Relaxed structures: Fm-3m Pt(111) on I4/mmm In(101)

4 cells of Pt(111) on 3 of In(101), with [1-10] along [1-3-1]; the film is strained by +3.6% and +2.9% in the plane and −3.8% along its normal. The learned potential PET-MAD placed the film on the substrate, for up to three pairs of terminations. DFT then relaxed up to 6 Å on each side of the interface, with the rest of the substrate held and the rest of the film rigid, and the same atoms of each slab alone.

The interface (In15Pt24), relaxed in r2SCAN+rVV10:
39
Lattice="4.9605 2.8819 0 -4.9605 2.8819 0 0 0 38.4" pbc="T T F"
In -1.653 1.05 7.294
In 1.653 1.05 7.294
In 0 3.932 7.294
In 0 0.064 10.001
In -1.653 2.946 10.001
In 1.654 2.946 10.001
In -3.307 1.969 12.632
In 0 1.969 12.632
In 3.307 1.969 12.632
In -3.35 3.754 15.301
In 3.14 3.738 15.417
In -0.115 3.666 15.505
In 0.107 0.177 17.869
In -1.553 3.068 18.249
In 1.771 3.062 18.241
Pt -2.381 1.627 20.409
Pt 2.589 1.626 20.408
Pt 0.113 3.051 20.416
Pt 0.1 0.175 20.465
Pt -0.735 1.618 22.666
Pt -3.205 3.062 22.667
Pt 1.754 3.06 22.66
Pt -0.731 4.49 22.667
Pt 0.934 1.616 24.836
Pt -1.546 3.055 24.835
Pt 3.414 3.055 24.837
Pt 0.935 4.497 24.836
Pt 0.123 0.173 26.985
Pt -2.358 1.614 26.985
Pt 2.603 1.614 26.985
Pt 0.123 3.055 26.985
Pt -0.699 1.616 29.144
Pt -3.179 3.057 29.144
Pt 1.781 3.057 29.144
Pt -0.699 4.498 29.144
Pt 0.959 1.619 31.341
Pt -1.522 3.06 31.341
Pt 3.439 3.06 31.341
Pt 0.959 4.501 31.341

The strained slab of Fm-3m Pt(111) alone (Pt24), relaxed in r2SCAN+rVV10:
24
Lattice="4.9605 2.8819 0 -4.9605 2.8819 0 0 0 24" pbc="T T F"
Pt 0.085 0.168 6.585
Pt -2.396 1.609 6.585
Pt 2.565 1.609 6.585
Pt 0.084 3.05 6.585
Pt -0.741 1.607 8.785
Pt -3.221 3.048 8.785
Pt 1.739 3.048 8.784
Pt -0.741 4.489 8.784
Pt 0.935 1.605 10.935
Pt -1.545 3.046 10.934
Pt 3.415 3.046 10.934
Pt 0.935 4.487 10.935
Pt 0.116 0.164 13.083
Pt -2.364 1.605 13.083
Pt 2.597 1.605 13.083
Pt 0.116 3.046 13.083
Pt -0.706 1.607 15.243
Pt -3.186 3.048 15.243
Pt 1.775 3.048 15.243
Pt -0.706 4.489 15.243
Pt 0.952 1.61 17.44
Pt -1.528 3.051 17.44
Pt 3.433 3.051 17.44
Pt 0.952 4.492 17.44
